Relaxed structures: Al0.9375Ga0.0625N/Al0.375Ga0.625N on AlN(0001)

Each layer is strained to the substrate's lattice, and an alloy is one quasirandom cell.

A superlattice of the two layers (Al31Ga17N48), relaxed in r2SCAN:
96
Lattice="6.204 0 0 -3.102 5.3728 0 0 0 30.4191" pbc="T T T"
N -0.001 3.578 0.606
N 1.549 0.897 0.667
N 4.653 0.898 0.668
N 3.101 3.58 0.675
Al -0.001 1.798 1.244
Al -1.545 4.474 1.239
Al 1.543 4.473 1.239
Al 3.101 1.79 1.254
N -0.001 1.794 3.131
N 3.101 1.79 3.14
N -1.548 4.476 3.131
N 1.547 4.475 3.131
Al 1.549 0.895 3.73
Al 4.654 0.895 3.73
Al -0.001 3.581 3.735
Al 3.101 3.583 3.731
N 1.548 0.896 5.617
N 4.655 0.896 5.616
N -0.001 3.579 5.619
N 3.101 3.583 5.622
Al -0.001 1.79 6.222
Al 3.101 1.788 6.212
Al -1.55 4.479 6.214
Al 1.548 4.479 6.214
N -0.001 1.79 8.117
N 3.101 1.751 8.097
N -1.518 4.496 8.098
N 1.517 4.496 8.098
Al 1.55 0.895 8.717
Al 4.653 0.895 8.717
Al -0.001 3.581 8.717
Ga 3.101 3.581 8.73
N 1.552 0.895 10.609
N 4.651 0.895 10.609
N 0 3.582 10.609
N 3.102 3.581 10.676
Al 0 1.79 11.208
Al 3.101 1.781 11.227
Al -1.543 4.482 11.224
Al 1.543 4.481 11.224
N 0 1.79 13.096
N 3.102 1.784 13.115
N -1.546 4.48 13.111
N 1.545 4.48 13.111
Al 1.546 0.896 13.711
Al 4.658 0.896 13.709
Al 0 3.577 13.704
Al 3.102 3.583 13.691
N 1.514 0.913 15.602
N 4.691 0.914 15.598
N 0 3.54 15.59
N 3.103 3.585 15.572
Al -0.001 1.794 16.247
Ga 3.104 1.791 16.24
Ga 1.548 4.475 16.248
Ga -1.547 4.473 16.253
N -0.002 1.834 18.15
N 3.105 1.794 18.182
N -1.517 4.455 18.209
N 1.517 4.458 18.199
Ga 1.545 0.9 18.824
Ga 4.66 0.896 18.834
Al 0.004 3.577 18.832
Ga 3.099 3.584 18.848
N 0.037 3.599 20.738
N 1.553 0.899 20.767
N 4.654 0.859 20.789
N 3.07 3.599 20.8
Ga 0 1.796 21.423
Ga 3.105 1.789 21.443
Ga -1.543 4.475 21.421
Al 1.547 4.477 21.416
N 1.581 4.499 23.317
N 0.001 1.755 23.371
N 3.102 1.789 23.408
N -1.579 4.499 23.377
Al 1.548 0.898 23.986
Al 4.657 0.89 23.974
Ga 0.007 3.584 23.986
Al 3.097 3.587 23.962
N 1.513 0.915 25.88
N 4.69 0.912 25.872
N 0.002 3.546 25.929
N 3.099 3.589 25.85
Al -0.001 1.787 26.538
Ga 3.103 1.792 26.52
Ga -1.555 4.481 26.545
Ga 1.554 4.482 26.551
N -0.001 1.829 28.439
N 3.102 1.792 28.468
N -1.52 4.459 28.499
N 1.519 4.46 28.503
Ga 1.544 0.9 29.128
Ga 4.659 0.901 29.131
Al -0.001 3.574 29.118
Ga 3.102 3.582 29.141

A superlattice of the two layers (Al31Ga17N48), relaxed in r2SCAN:
96
Lattice="6.204 0 0 -3.102 5.3728 0 0 0 30.4191" pbc="T T T"
N 1.547 4.475 0.612
N 0 1.793 0.671
N 3.101 1.79 0.679
N -1.549 4.476 0.671
Al 4.654 0.888 1.244
Al 3.095 3.586 1.245
Al 1.549 0.895 1.256
Al 0.005 3.584 1.25
N 1.548 0.896 3.14
N 4.655 0.892 3.133
N 0.002 3.581 3.137
N 3.099 3.584 3.14
Al -0.001 1.79 3.741
Al 3.102 1.787 3.729
Al -1.549 4.478 3.732
Al 1.548 4.479 3.738
N -0.001 1.791 5.637
N 3.102 1.751 5.615
N -1.517 4.496 5.617
N 1.517 4.497 5.62
Al 1.55 0.895 6.235
Al 4.653 0.896 6.238
Al -0.001 3.581 6.238
Ga 3.102 3.58 6.248
N 1.552 0.895 8.129
N 4.652 0.895 8.131
N -0.001 3.582 8.13
N 3.102 3.581 8.193
Al 0 1.79 8.731
Al 3.101 1.783 8.746
Al -1.545 4.481 8.743
Al 1.544 4.481 8.743
N 0 1.79 10.622
N 3.101 1.787 10.634
N -1.548 4.479 10.629
N 1.548 4.479 10.629
Al 1.549 0.895 11.23
Al 4.655 0.895 11.228
Al 0 3.58 11.224
Al 3.102 3.583 11.221
N 1.548 0.894 13.119
N 4.656 0.894 13.115
N 0 3.58 13.107
N 3.102 3.584 13.111
Al -0.001 1.794 13.714
Al 3.103 1.792 13.699
Al -1.549 4.473 13.711
Al 1.548 4.475 13.707
N -0.003 1.831 15.603
N 3.105 1.793 15.577
N -1.517 4.453 15.602
N 1.517 4.456 15.593
Ga 1.552 0.895 16.242
Al 0.003 3.583 16.249
Ga 4.652 0.891 16.255
Ga 3.099 3.583 16.256
N 1.555 0.897 18.183
N 4.651 0.857 18.206
N 0.036 3.603 18.154
N 3.069 3.599 18.211
Ga 0 1.797 18.832
Ga -1.544 4.475 18.837
Al 1.547 4.476 18.831
Ga 3.104 1.79 18.859
N 1.581 4.498 20.731
N 0.002 1.754 20.781
N 3.102 1.789 20.823
N -1.58 4.499 20.791
Al 1.548 0.898 21.401
Al 4.657 0.891 21.386
Ga 0.006 3.583 21.398
Al 3.096 3.587 21.376
N 1.514 0.915 23.296
N 4.691 0.913 23.283
N 0.002 3.545 23.341
N 3.099 3.589 23.263
Ga 3.105 1.793 23.935
Al -0.002 1.788 23.952
Ga -1.555 4.48 23.959
Ga 1.555 4.483 23.961
N -0.003 1.83 25.855
N 3.105 1.794 25.884
N -1.52 4.457 25.914
N 1.52 4.46 25.909
Ga 1.544 0.9 26.532
Ga 4.66 0.897 26.545
Al 0.003 3.576 26.531
Ga 3.099 3.585 26.555
N 0.036 3.599 28.437
N 1.55 0.897 28.477
N 4.655 0.858 28.501
N 3.068 3.601 28.508
Ga -0.001 1.8 29.135
Ga 3.103 1.791 29.143
Ga -1.542 4.472 29.13
Al 1.543 4.473 29.124
